Relaxed structures from a DFT study of interstitial O near the interface of SiO2 on Si(001) under 1.5% biaxial compression

They can include metastable forms and reference structures, such as a clean host or a free molecule. Learned potentials proposed many of the starting structures, and made any amorphous part.

A periodic cell (H6O70Si133, charge +1, net moment 1 μB), relaxed in HSE06:
209
Lattice="10.7253 0 0 0 10.7253 0 0.5164 0.1638 30.357" pbc="T T T"
O 2.786 8.056 0.191
O 8.201 2.67 0.288
Si 4.336 4.024 0.638
Si 1.639 6.976 0.636
Si 1.262 1.252 0.719
Si 3.898 9.172 0.65
Si 7.149 1.525 0.808
Si 7.334 7.236 0.807
Si 9.005 8.936 0.783
Si 9.322 3.714 0.873
Si 2.78 5.306 1.892
Si 2.798 0.035 1.999
Si 8.211 5.427 2.027
Si 0.098 8.074 2.022
Si 5.499 8.072 1.998
Si 5.588 2.717 2.098
Si 0.06 2.552 2.229
Si 8.189 10.664 2.15
Si 4.155 6.645 3.303
Si 4.165 1.358 3.376
Si 1.474 4.015 3.374
Si 6.882 4.092 3.441
Si 9.578 6.685 3.436
Si 1.447 9.425 3.383
Si 6.74 9.412 3.462
Si 9.489 1.234 3.574
Si 2.816 8.023 4.694
Si 5.451 0.038 4.83
Si 2.821 2.692 4.761
Si 8.168 2.692 4.825
Si 0.17 5.343 4.805
Si 5.479 5.386 4.783
Si 8.161 8.041 4.758
Si 0.156 10.67 4.884
Si 4.154 4.033 6.141
Si 1.504 6.713 6.131
Si 6.828 6.72 6.147
Si 4.112 9.368 6.125
Si 1.485 1.353 6.158
Si 6.813 1.369 6.179
Si 9.538 4.011 6.165
Si 9.49 9.348 6.181
Si 0.139 2.672 7.549
Si 5.484 2.711 7.543
Si 2.827 5.378 7.53
Si 8.175 5.36 7.508
Si 0.137 8.02 7.522
Si 5.477 8.062 7.518
Si 2.8 10.716 7.523
Si 8.167 10.737 7.535
Si 9.507 1.344 8.919
Si 4.136 1.355 8.865
Si 1.487 4.023 8.886
Si 6.842 4.042 8.9
Si 4.159 6.721 8.911
Si 9.524 6.681 8.875
Si 1.45 9.385 8.89
Si 6.807 9.409 8.888
Si 8.165 8.034 10.208
Si 2.829 2.691 10.266
Si 8.168 2.702 10.294
Si 10.863 5.345 10.252
Si 5.511 5.38 10.282
Si 2.798 8.065 10.278
Si 10.853 10.721 10.284
Si 5.464 10.772 10.25
Si 1.494 1.348 11.625
Si 6.764 1.396 11.64
Si 4.173 4.03 11.642
Si 1.475 6.672 11.619
Si 6.863 6.726 11.633
Si 9.473 9.358 11.591
Si 4.124 9.455 11.624
Si 9.539 4.033 11.653
Si 10.79 7.972 12.939
Si 5.501 8.116 12.928
Si 8.085 10.699 12.907
Si 10.901 2.683 12.998
Si 2.848 5.367 13.011
Si 8.203 5.384 13.025
Si 5.467 2.732 13.103
Si 2.81 10.776 13.064
Si 9.452 1.296 14.189
Si 1.408 9.307 14.239
Si 4.211 6.79 14.3
Si 1.537 4.006 14.39
Si 6.867 4.099 14.436
Si 9.516 6.703 14.447
Si 6.773 9.431 14.365
Si 4.127 1.396 14.516
Si 10.727 10.6 15.53
Si 8.246 2.645 15.646
Si 2.79 8.074 15.625
Si 5.668 5.661 15.733
Si 8.147 8.129 15.723
Si 10.923 5.339 15.75
Si 5.49 10.76 15.832
Si 2.999 2.922 15.932
O 1.062 0.897 16.242
Si 9.935 3.603 16.929
Si 4.178 4.56 17.033
Si 1.783 6.51 17.02
Si 3.923 9.506 17.046
Si 7.146 1.18 17.086
Si 9.27 9.633 17.065
Si 6.774 7.07 17.261
Si 0.8 1.978 17.424
O 2.312 2.575 17.433
O 2.986 5.552 17.556
O 8.218 10.774 17.587
H 2.988 10.438 17.728
O 4.958 4.014 18.343
H 9.461 3.957 18.273
O 1.146 7.214 18.331
O 6.681 2.034 18.387
O 9.833 8.874 18.392
Si 5.259 8.399 18.563
O 10.996 1.178 18.721
Si 7.909 6.031 19.026
O 9.518 6.286 18.978
Si 6.231 3.407 19.113
Si 10.506 7.574 19.096
O 7.45 4.481 19.171
O 5.883 9.665 19.413
O 4.604 7.388 19.676
Si 10.754 1.201 20.321
O 7.405 6.901 20.355
O 5.777 3.071 20.605
O 10.892 7.962 20.609
O 9.184 1.17 20.743
O 0.681 2.564 20.834
O 4.551 0.75 20.938
Si 5.56 10.217 20.91
O 0.71 10.579 20.919
O 3.224 2.954 21.286
Si 4.507 7.481 21.299
Si 4.661 2.279 21.46
O 8.041 6.248 21.482
Si 10.774 9.252 21.575
O 6.913 10.746 21.579
O 1.505 4.876 21.736
O 2.999 7.107 21.73
O 4.884 8.996 21.731
Si 1.733 3.265 21.822
O 9.199 9.518 21.82
Si 8.467 0.228 21.859
O 5.477 6.457 22.08
Si 2.293 5.966 22.623
Si 6.893 5.988 22.656
O 5.171 2.376 22.995
O 6.896 4.421 23.036
O 0.761 8.999 22.991
O 8.636 0.871 23.326
O 1.444 2.654 23.286
O 3.437 5.141 23.418
O 1.347 6.599 23.76
Si 6.093 3.327 23.921
O 7.288 6.841 23.97
H 1.817 3.065 24.07
Si 0.58 7.944 24.195
O 9.757 7.585 24.396
Si 8.005 1.087 24.786
O 7.094 2.412 24.778
O 5.19 4.121 24.998
Si 3.831 4.971 24.96
Si 8.419 7.071 25.097
O 7.121 10.522 25.223
O 2.622 4.112 25.614
O 1.16 8.546 25.561
O 4.023 6.404 25.655
O 9.21 1.323 25.832
O 8.679 5.661 25.855
O 5.374 8.663 26.079
H 2.7 10.472 26.124
O 7.924 8.182 26.167
Si 6.822 9.357 26.3
O 0.709 2.601 26.52
Si 4.436 7.52 26.743
Si 2.017 9.307 26.694
Si 1.984 3.478 26.945
Si 9.954 2.139 26.991
Si 8.828 5.079 27.347
O 3.107 8.251 27.291
O 9.142 3.492 27.363
O 3.061 2.52 27.665
O 5.184 4.097 27.775
O 6.87 10.013 27.783
O 1.631 4.685 27.95
O 5.231 6.756 27.937
O 1.03 9.794 27.881
O 5.326 1.409 28.083
O 10.025 5.908 28.078
O 7.465 5.333 28.162
O 10.113 1.137 28.256
Si 4.493 2.754 28.355
Si 5.895 5.384 28.463
Si 6.085 0.202 28.845
Si 0.587 5.424 28.92
Si 10.818 10.569 28.927
O 9.738 9.537 29.563
O 1.365 6.629 29.657
H 7.571 7.161 29.736
O 5.027 10.012 29.659
O 7.117 0.882 29.873
O 4.338 3.032 29.95
O 10.789 4.365 30.013
H 2.285 2.379 30.101
O 5.673 5.274 30.075
O 0.927 0.305 30.235

A periodic cell (H6O69Si133), relaxed in r2SCAN:
208
Lattice="10.7253 0 0 0 10.7253 0 0.5164 0.1638 30.357" pbc="T T T"
O 2.73 8.094 0.138
O 8.121 2.696 0.254
Si 4.297 4.007 0.645
Si 1.591 7.008 0.612
Si 3.845 9.21 0.61
Si 1.215 1.293 0.704
Si 7.102 1.53 0.81
Si 7.276 7.265 0.792
Si 8.966 8.934 0.777
Si 9.22 3.752 0.876
Si 2.725 5.317 1.839
Si 2.756 0.072 1.966
Si 8.128 5.456 2.024
Si 0.056 8.082 2.01
Si 5.438 8.111 1.961
Si 5.538 2.711 2.098
Si 8.158 10.68 2.123
Si 10.716 2.591 2.193
Si 1.416 4.043 3.344
Si 4.096 6.666 3.264
Si 4.109 1.371 3.378
Si 6.815 4.111 3.441
Si 9.519 6.703 3.426
Si 6.692 9.441 3.436
Si 1.398 9.455 3.359
Si 9.444 1.258 3.556
Si 2.759 2.721 4.732
Si 2.761 8.044 4.652
Si 8.104 8.07 4.732
Si 5.405 0.054 4.812
Si 8.118 2.711 4.796
Si 0.115 5.364 4.781
Si 5.407 5.41 4.754
Si 0.107 10.698 4.857
Si 1.431 1.381 6.14
Si 9.483 4.03 6.144
Si 4.089 4.059 6.126
Si 1.449 6.742 6.107
Si 6.761 6.748 6.117
Si 4.061 9.379 6.097
Si 6.763 1.397 6.164
Si 9.436 9.376 6.161
Si 5.43 2.739 7.514
Si 10.808 2.696 7.523
Si 2.766 5.407 7.504
Si 8.111 5.389 7.458
Si 10.804 8.046 7.493
Si 5.418 8.084 7.494
Si 2.75 10.734 7.476
Si 8.115 10.764 7.513
Si 4.084 1.364 8.828
Si 9.453 6.702 8.838
Si 9.454 1.372 8.905
Si 1.427 4.049 8.866
Si 6.787 4.084 8.87
Si 4.095 6.75 8.896
Si 1.404 9.414 8.859
Si 6.75 9.435 8.867
Si 5.407 0.07 10.224
Si 2.775 2.696 10.215
Si 10.78 5.364 10.21
Si 8.109 8.059 10.177
Si 8.114 2.75 10.257
Si 5.457 5.417 10.255
Si 2.733 8.095 10.259
Si 10.817 10.75 10.25
Si 9.436 9.382 11.546
Si 1.452 1.373 11.612
Si 6.708 1.447 11.595
Si 4.117 4.035 11.583
Si 9.491 4.052 11.649
Si 1.366 6.705 11.577
Si 6.806 6.765 11.622
Si 4.073 9.478 11.613
Si 8.075 10.771 12.814
Si 2.733 5.347 12.893
Si 10.705 7.999 12.942
Si 5.451 8.155 12.93
Si 10.861 2.698 12.994
Si 8.153 5.419 13.005
Si 2.762 0.076 13.056
Si 5.41 2.77 13.07
Si 9.426 1.295 14.191
Si 4.074 6.743 14.158
Si 1.339 9.337 14.229
Si 6.779 9.555 14.283
Si 1.489 4.037 14.386
Si 6.83 4.119 14.41
Si 4.073 1.45 14.505
Si 9.419 6.739 14.476
Si 2.729 8.042 15.533
Si 8.238 2.681 15.625
Si 5.519 5.656 15.615
Si 10.659 10.576 15.57
Si 8.015 8.204 15.72
Si 5.531 0.168 15.783
Si 10.877 5.377 15.751
Si 2.966 2.961 15.941
O 0.993 0.874 16.297
Si 4.352 9.147 16.72
Si 6.088 7.538 16.84
Si 9.896 3.643 16.95
Si 1.763 6.522 17.022
Si 7.19 1.256 17.131
Si 4.161 4.581 17.056
Si 9.202 9.593 17.136
O 2.272 2.585 17.437
Si 0.76 1.988 17.451
O 2.965 5.57 17.59
O 8.214 10.807 17.67
H 3.825 9.413 18.084
H 9.346 4.04 18.259
O 1.107 7.186 18.344
O 6.824 2.203 18.415
O 4.993 4.081 18.363
O 9.763 8.775 18.444
O 11.026 1.184 18.779
Si 6.094 7.888 19.11
Si 6.275 3.532 19.171
Si 10.556 7.583 19.229
O 7.389 4.729 19.326
O 9.678 6.228 19.526
O 5.942 9.493 19.461
O 7.516 7.432 19.724
Si 8.156 5.985 20.048
O 4.984 7.089 20.01
Si 10.829 1.327 20.375
O 5.793 3.057 20.63
O 0.402 8.15 20.632
O 9.266 1.303 20.808
O 0.728 2.747 20.775
O 4.613 0.64 20.912
Si 5.686 10.15 20.93
O 0.818 10.772 21.086
O 3.265 2.853 21.299
O 7.015 0.126 21.482
Si 4.707 2.176 21.451
O 8.002 5.819 21.649
Si 4.947 7.331 21.635
Si 10.901 9.386 21.64
O 1.747 4.988 21.671
Si 1.814 3.36 21.791
O 9.298 9.592 21.786
Si 8.547 0.298 21.86
O 5.263 8.919 21.905
O 3.386 7.128 22.032
Si 2.478 5.988 22.704
Si 6.745 6.031 22.681
O 5.189 2.207 23.001
O 0.804 9.053 23.083
O 6.443 4.531 23.208
O 1.403 2.814 23.255
O 8.671 0.865 23.36
O 3.528 5.053 23.513
O 1.443 6.618 23.761
O 7.253 6.927 23.943
Si 5.939 3.228 24.006
H 1.719 3.229 24.063
Si 0.6 7.919 24.216
O 9.781 7.493 24.34
Si 7.996 1.091 24.799
O 7.123 2.444 24.76
Si 3.799 4.862 25.084
Si 8.411 7.074 25.061
O 4.95 3.744 25.178
O 7.078 10.538 25.208
O 1.102 8.473 25.634
O 2.433 4.231 25.673
O 4.165 6.291 25.728
O 8.58 5.645 25.819
O 9.187 1.294 25.866
O 7.98 8.221 26.129
O 5.398 8.622 26.078
H 2.703 10.39 26.089
Si 6.833 9.356 26.29
O 0.68 2.574 26.589
Si 2.013 9.258 26.715
Si 4.48 7.483 26.781
Si 9.914 2.121 27.033
Si 1.942 3.47 27.008
O 9.092 3.482 27.35
Si 8.814 5.08 27.314
O 3.112 8.186 27.275
O 3.113 2.527 27.58
O 5.214 4.144 27.793
O 6.874 10.008 27.773
O 10.078 5.905 27.927
O 1.057 9.811 27.897
O 5.372 1.439 28.029
O 5.273 6.797 28.02
O 1.652 4.611 28.103
O 7.504 5.364 28.203
O 10.064 1.117 28.293
Si 4.522 2.775 28.323
Si 5.932 5.407 28.523
Si 6.07 0.208 28.822
Si 0.549 5.453 28.92
Si 10.803 10.551 28.944
O 9.727 9.498 29.541
O 1.299 6.694 29.618
O 4.961 10.037 29.591
H 7.527 7.212 29.712
O 7.088 0.862 29.874
O 4.327 3.024 29.916
H 2.202 2.399 30.039
O 10.638 4.458 30
O 5.696 5.257 30.122
O 0.897 0.298 30.252

A periodic cell (H12O139Si266), relaxed in HSE06:
417
Lattice="10.7253 10.7253 0 -10.7253 10.7253 0 0.5164 0.1638 30.357" pbc="T T T"
O -7.938 8.061 0.169
O 2.781 8.056 0.178
O -2.536 2.671 0.282
O -2.52 13.387 0.261
Si 1.63 6.977 0.634
Si -6.824 9.173 0.643
Si -6.386 14.737 0.649
Si 4.363 14.777 0.631
Si 1.645 17.704 0.637
Si 1.262 1.278 0.727
Si 3.892 9.17 0.655
Si 1.28 11.988 0.742
Si -3.385 7.245 0.816
Si -1.709 8.946 0.792
Si -3.568 12.238 0.792
Si 7.145 12.252 0.829
Si -3.389 17.968 0.817
Si -1.721 19.675 0.797
Si -1.424 3.728 0.866
Si -1.402 14.436 0.854
Si 2.777 5.303 1.879
Si 2.796 16.043 1.882
Si -2.519 5.431 2.035
Si -5.225 8.081 1.994
Si 0.102 8.075 2.023
Si 5.496 8.075 1.997
Si -7.929 10.762 1.986
Si 2.802 10.755 2.01
Si -2.508 16.146 2.015
Si 0.101 18.802 2.013
Si -2.53 10.671 2.146
Si -5.126 13.428 2.087
Si 5.589 13.453 2.098
Si 0.048 2.573 2.22
Si 8.188 10.671 2.161
Si 0.059 13.291 2.224
Si 4.154 6.641 3.303
Si -6.564 6.652 3.309
Si 1.473 4.019 3.374
Si -1.145 6.686 3.44
Si -9.277 9.428 3.382
Si 1.448 9.423 3.396
Si -6.559 12.081 3.372
Si 4.168 12.089 3.382
Si 1.484 14.746 3.368
Si -3.839 14.812 3.438
Si -1.145 17.407 3.43
Si -3.846 4.096 3.455
Si -3.981 9.419 3.461
Si 6.738 9.413 3.47
Si -1.228 11.965 3.577
Si 9.494 11.969 3.581
Si -7.909 8.028 4.688
Si 2.817 8.02 4.692
Si -2.557 2.694 4.825
Si 0.17 5.345 4.804
Si -5.248 5.389 4.785
Si -2.563 8.044 4.753
Si -5.274 10.764 4.825
Si 5.452 10.767 4.832
Si -7.904 13.416 4.753
Si -2.554 13.417 4.819
Si 2.82 13.42 4.76
Si -5.243 16.104 4.774
Si 0.175 16.07 4.797
Si -2.562 18.762 4.753
Si -10.565 10.677 4.876
Si 0.157 10.675 4.881
Si -3.895 6.722 6.15
Si 1.506 6.711 6.136
Si -6.61 9.368 6.127
Si 4.113 9.368 6.129
Si -6.57 14.754 6.142
Si 4.153 14.759 6.147
Si -3.895 17.439 6.15
Si 1.507 17.439 6.132
Si -1.185 4.011 6.17
Si -1.234 9.349 6.182
Si -9.234 12.078 6.162
Si -3.911 12.095 6.18
Si 1.487 12.079 6.165
Si 6.815 12.097 6.187
Si -1.181 14.735 6.165
Si -1.231 20.074 6.179
Si 0.142 2.672 7.545
Si -2.549 5.362 7.505
Si 2.828 5.375 7.526
Si 0.134 8.019 7.518
Si -5.245 8.063 7.516
Si 5.479 8.06 7.515
Si -7.921 10.715 7.521
Si -2.559 10.734 7.531
Si 2.799 10.715 7.523
Si 8.17 10.735 7.531
Si -5.24 13.43 7.538
Si 0.141 13.398 7.549
Si 5.484 13.436 7.541
Si -2.545 16.08 7.508
Si 2.827 16.105 7.529
Si 0.137 18.744 7.517
Si 1.488 4.021 8.89
Si -1.2 6.68 8.879
Si 4.159 6.718 8.912
Si -3.916 9.407 8.894
Si 1.447 9.382 8.891
Si 6.81 9.408 8.892
Si -6.583 12.073 8.872
Si -1.218 12.064 8.92
Si 4.137 12.078 8.87
Si 9.511 12.067 8.919
Si 1.489 14.748 8.892
Si -3.879 14.755 8.902
Si 6.844 14.768 8.901
Si -1.196 17.404 8.881
Si 4.163 17.445 8.913
Si 1.456 20.105 8.89
Si -2.559 8.03 10.213
Si -2.558 18.756 10.209
Si 0.136 5.342 10.252
Si 2.793 8.06 10.274
Si 0.123 10.715 10.283
Si -5.257 10.766 10.257
Si 5.467 10.773 10.252
Si -7.895 13.411 10.263
Si -2.559 13.412 10.299
Si 2.83 13.414 10.268
Si 8.169 13.427 10.289
Si -5.211 16.097 10.272
Si 0.144 16.068 10.259
Si 5.515 16.104 10.282
Si 2.805 18.787 10.279
Si 0.133 21.442 10.275
Si -3.859 6.72 11.642
Si 1.469 6.669 11.627
Si -6.593 9.445 11.635
Si -1.254 9.353 11.603
Si 9.481 9.357 11.591
Si 4.121 9.451 11.619
Si -9.228 12.064 11.624
Si 1.491 12.067 11.624
Si 6.769 12.124 11.646
Si -6.546 14.748 11.64
Si 4.179 14.754 11.647
Si -3.864 17.441 11.63
Si 1.49 17.393 11.632
Si -1.189 4.031 11.657
Si -3.953 12.099 11.664
Si -1.187 14.75 11.651
Si -5.217 8.107 12.945
Si 5.491 8.104 12.917
Si -2.64 10.671 12.945
Si 8.095 10.702 12.904
Si 0.075 18.698 12.939
Si 0.174 2.673 12.988
Si -2.526 5.376 13.037
Si 2.852 5.36 13.006
Si 0.056 7.966 12.953
Si 0.17 13.398 12.993
Si -2.525 16.1 13.02
Si 2.869 16.09 13.031
Si -7.91 10.77 13.062
Si 2.804 10.767 13.057
Si -5.258 13.451 13.107
Si 5.471 13.464 13.113
Si 1.403 9.304 14.245
Si -1.271 12.015 14.205
Si 9.458 12.021 14.2
Si 1.42 20.029 14.245
Si 4.197 6.791 14.304
Si 6.775 9.419 14.341
Si 4.241 17.507 14.339
Si 1.544 3.988 14.377
Si -3.948 9.388 14.421
Si 1.537 14.719 14.383
Si -3.863 14.821 14.439
Si -1.204 17.421 14.434
Si -1.222 6.697 14.469
Si -6.594 12.11 14.523
Si 4.122 12.114 14.506
Si 6.866 14.829 14.466
Si -0.003 10.589 15.544
Si 10.741 10.602 15.532
Si 2.77 8.066 15.642
Si 2.801 18.798 15.638
Si 0.205 5.319 15.728
Si 5.664 5.668 15.731
Si 8.15 8.124 15.705
Si -2.486 13.364 15.653
Si 8.246 13.363 15.663
Si 0.203 16.06 15.738
Si -5.02 5.676 15.81
Si -2.6 8.065 15.822
Si 5.489 10.739 15.805
Si 3 2.917 15.927
Si -5.237 10.751 15.857
Si 2.992 13.637 15.922
O 1.071 0.893 16.262
O 1.063 11.601 16.267
Si -0.784 3.607 16.932
Si -0.791 14.333 16.917
Si 4.172 4.566 17.026
Si 1.759 6.489 17.025
Si 3.92 9.509 17.037
Si 9.277 9.622 17.045
Si 4.174 15.273 17.027
Si 1.788 17.224 17.011
Si -6.802 9.498 17.077
Si -1.461 9.617 17.085
Si -3.579 11.901 17.101
Si 7.136 11.868 17.064
Si 6.773 7.085 17.252
Si 0.808 1.988 17.428
O 2.32 2.584 17.439
Si 0.794 12.712 17.416
O 2.31 13.301 17.434
Si -3.92 7.014 17.463
O 2.976 5.547 17.566
O -2.505 10.771 17.606
O 8.219 10.753 17.58
O 2.984 16.263 17.563
H 3.003 10.453 17.726
H -7.734 10.426 17.768
H -1.217 4.006 18.278
O 1.08 7.141 18.347
O -5.771 14.734 18.333
H -1.245 14.684 18.27
O 4.935 14.7 18.341
O 1.156 17.928 18.328
O -0.897 8.876 18.431
O 6.622 12.678 18.377
O -4.04 12.759 18.41
O -0.881 19.598 18.38
Si -5.462 8.4 18.602
Si 5.256 8.409 18.553
O 0.29 1.205 18.744
O 0.248 11.941 18.728
Si -2.816 16.772 19.011
O -1.205 17.014 18.975
Si -0.243 7.572 19.143
Si -4.49 14.147 19.102
Si 6.197 14.056 19.094
Si -0.211 18.298 19.081
O -3.273 4.358 19.162
O -1.279 6.321 19.159
O -3.269 15.219 19.15
Si -2.85 5.922 19.352
O 5.863 9.674 19.423
O -4.838 9.671 19.458
O 4.603 7.391 19.666
O -6.074 7.392 19.756
Si 0.032 1.214 20.336
Si -0.019 11.958 20.317
O -3.316 17.632 20.351
O 0.201 7.994 20.636
O 5.72 13.736 20.584
O -4.94 13.86 20.611
O 0.178 18.687 20.596
O -1.592 11.889 20.732
O 9.183 11.907 20.746
O 0.678 2.571 20.882
O -3.112 6.249 20.934
Si 5.549 10.207 20.925
Si -5.2 10.262 20.927
O -10.02 10.586 20.929
O 0.688 10.628 20.92
O -6.166 11.55 20.912
O 0.595 13.328 20.861
O 4.503 11.435 21
O 3.225 3.015 21.294
Si 4.516 7.464 21.286
O 3.161 13.645 21.272
Si -6.274 7.552 21.362
Si 4.604 12.984 21.463
Si -6.059 13.07 21.457
O -2.681 16.985 21.482
Si 0.059 9.293 21.583
O -3.84 10.726 21.633
O 6.901 10.769 21.573
Si 0.038 19.974 21.559
O 3.003 7.103 21.719
O 4.916 8.964 21.748
O -5.964 9.094 21.747
O 1.481 15.618 21.722
O 2.945 17.864 21.747
O 1.474 4.894 21.788
O -1.527 9.524 21.828
O 9.181 9.506 21.771
Si 8.461 10.946 21.843
Si 1.685 14.005 21.823
Si 1.734 3.286 21.854
Si -2.28 10.952 21.869
O 5.471 6.415 22.052
O -5.287 6.612 22.216
Si -3.799 6.023 22.389
Si 2.291 5.993 22.641
Si -3.832 16.717 22.649
Si 2.259 16.7 22.626
O -3.849 4.463 22.831
O 0.792 9.072 22.991
O -5.551 13.139 22.994
O 5.125 13.158 22.988
O -3.799 15.155 23.047
O 0.733 19.719 22.984
O 1.485 2.658 23.317
O 8.654 11.546 23.323
O -2.091 11.61 23.327
O 1.408 13.416 23.298
O 3.429 5.169 23.442
O 3.409 15.865 23.396
O -3.064 6.832 23.585
O 1.361 6.666 23.767
Si 6.12 14.136 23.81
O 1.32 17.32 23.775
Si -4.623 14.076 23.93
O -3.479 17.588 23.963
H 1.852 3.079 24.098
H 1.847 13.791 24.064
Si 0.678 8.049 24.227
Si 0.544 18.668 24.189
O -1.003 18.293 24.354
O -0.848 7.742 24.578
O 7.149 13.222 24.64
Si -2.725 11.822 24.788
Si 7.997 11.858 24.755
O -3.632 13.15 24.785
O 5.28 14.971 24.912
Si 3.861 15.722 24.928
Si 3.832 4.991 24.982
Si -2.249 7.083 24.958
O -5.524 14.88 24.999
Si -2.341 17.826 25.086
O -3.631 10.54 25.202
O 7.065 10.616 25.237
O 1.389 8.685 25.506
O 2.63 4.117 25.627
O 2.707 14.805 25.605
O 3.992 17.163 25.621
O 1.094 19.281 25.559
O -2.047 5.675 25.746
O 4.013 6.422 25.683
O -1.511 12.045 25.825
O 9.198 12.092 25.804
O -2.099 16.428 25.869
O -2.97 8.113 25.979
O 7.929 8.26 26.117
O -5.456 8.726 26.074
O 5.377 8.679 26.073
H -8.054 10.454 26.105
Si -3.97 9.353 26.246
Si 6.807 9.413 26.291
H 2.857 10.56 26.327
O 0.711 2.611 26.531
O 0.74 13.326 26.481
Si -6.346 7.54 26.735
Si 1.964 20.036 26.691
Si 4.468 7.527 26.768
Si 2.125 9.369 26.766
Si 2.012 14.202 26.928
Si -0.786 2.171 26.977
Si 1.99 3.482 26.963
Si -0.741 12.87 26.968
O -1.599 3.533 27.304
Si -1.899 5.125 27.261
O -1.547 14.233 27.312
Si -1.885 15.815 27.344
O 3.032 18.959 27.288
O 3.16 8.26 27.365
O -3.856 9.979 27.743
O -7.649 13.247 27.664
O 3.069 13.247 27.676
O 5.193 14.831 27.739
O 6.864 10.03 27.787
O -5.52 14.812 27.772
O 5.298 6.748 27.921
O -5.532 6.768 27.907
O 1.038 9.789 27.883
O 1.636 15.421 27.907
O 0.984 20.555 27.862
O 1.634 4.688 27.963
O -0.683 5.935 27.984
O -0.677 16.649 28.046
O -3.268 5.401 28.06
O -5.385 12.117 28.063
O 5.339 12.148 28.081
O -0.58 11.873 28.232
O 10.066 11.889 28.238
O -3.229 16.02 28.198
Si -6.212 13.466 28.355
Si 4.507 13.495 28.353
Si 5.896 16.13 28.422
Si -4.804 16.091 28.476
Si -4.623 10.904 28.824
Si 0.563 5.447 28.897
Si 0.111 10.582 28.933
Si 10.787 10.607 28.926
Si 6.08 10.937 28.861
Si 0.6 16.148 28.904
O 1.34 6.642 29.648
O -0.974 9.558 29.567
O 9.725 9.57 29.574
O -5.683 9.996 29.64
O 1.381 17.34 29.65
H -3.139 7.158 29.742
O 5.012 10.02 29.655
H -3.156 17.9 29.743
O -3.584 11.589 29.842
O 7.108 11.608 29.89
O -6.361 13.74 29.945
O 4.358 13.787 29.938
O -0.01 4.397 29.967
O 0.055 15.077 29.971
O 5.706 16.006 30.035
H 2.298 2.418 30.129
H 2.326 13.114 30.136
O -5.055 15.993 30.077
O -9.801 11.086 30.201
O 0.952 11.056 30.223
